Relaxed crystal structures

Cu2ZnSnTe2Se2 (C2), relaxed in r2SCAN:
{"group": "I2", "cell": {"a": 5.924, "b": 11.788, "c": 5.919, "beta": 89.53}, "sites": [["Cu", "2a", 0, 0, 0], ["Sn", "2a", 0, 0.507, 0], ["Cu", "2b", 0.5, 0.7742, 0], ["Zn", "2b", 0.5, 0.2708, 0], ["Te", "4c", 0.2247, 0.1426, 0.2377], ["Se", "4c", 0.2427, 0.8818, 0.7631]]}

SrZnSnSe4 (Fdd2), relaxed in r2SCAN:
{"group": "Fdd2", "cell": {"a": 22.109, "b": 21.874, "c": 13.177}, "sites": [["Sr", "8a", 0, 0, -0.0014], ["Sr", "8a", 0, 0, 0.5], ["Sr", "16b", 0.2522, -0.0003, -0.0003], ["Sn", "16b", 0.1257, 0.1354, 1.0005], ["Sn", "16b", 0.1248, 0.1802, 0.5408], ["Zn", "16b", 0.1243, 0.1128, 0.2485], ["Zn", "16b", 0.1255, 0.0715, 0.7119], ["Se", "16b", 0.1262, 0.04, 0.888], ["Se", "16b", 0.1264, 0.2209, 0.8726], ["Se", "16b", 0.1236, 0.2073, 0.3547], ["Se", "16b", 0.1239, 0.0345, 0.3779], ["Se", "16b", 0.0385, 0.124, 0.1257], ["Se", "16b", 0.2112, 0.1235, 0.129], ["Se", "16b", 0.0383, 0.1246, 0.6292], ["Se", "16b", 0.2121, 0.1246, 0.626]]}

BaZnSnS4 (Fdd2), relaxed in r2SCAN:
{"group": "Fdd2", "cell": {"a": 21.525, "b": 22.128, "c": 12.752}, "sites": [["Ba", "8a", 0, 0, 0.003], ["Ba", "8a", 0, 0, 0.5], ["Ba", "16b", 0.0009, 0.2484, 0.0017], ["Zn", "16b", 0.0725, 0.1252, 0.2145], ["Zn", "16b", 0.1109, 0.1246, 0.7496], ["Sn", "16b", 0.0703, 0.3749, 0.2912], ["Sn", "16b", 0.1127, 0.3756, 0.7519], ["S", "16b", 0.0271, 0.3759, 0.6337], ["S", "16b", 0.0319, 0.1241, 0.8703], ["S", "16b", 0.0469, 0.126, 0.3889], ["S", "16b", 0.0494, 0.3742, 0.108], ["S", "16b", 0.1248, 0.4562, 0.3772], ["S", "16b", 0.1261, 0.4559, 0.8785], ["S", "16b", 0.1251, 0.0441, 0.1289], ["S", "16b", 0.1246, 0.0443, 0.6263]]}

CaZnSnS4 (Fdd2), relaxed in r2SCAN:
{"group": "Fdd2", "cell": {"a": 20.336, "b": 20.474, "c": 12.54}, "sites": [["Ca", "8a", 0, 0, -0.0025], ["Ca", "8a", 0, 0, 0.5], ["Ca", "16b", 0.2528, -0.0014, -0.001], ["Sn", "16b", 0.1259, 0.1362, -0.0018], ["Sn", "16b", 0.1247, 0.1803, 0.5373], ["Zn", "16b", 0.1243, 0.1132, 0.2495], ["Zn", "16b", 0.1251, 0.0711, 0.714], ["S", "16b", 0.1262, 0.0386, 0.8887], ["S", "16b", 0.1267, 0.2212, 0.869], ["S", "16b", 0.1234, 0.2098, 0.3534], ["S", "16b", 0.1236, 0.0344, 0.3788], ["S", "16b", 0.0371, 0.1241, 0.124], ["S", "16b", 0.2129, 0.1243, 0.1277], ["S", "16b", 0.0364, 0.1253, 0.6281], ["S", "16b", 0.2137, 0.1245, 0.6246]]}
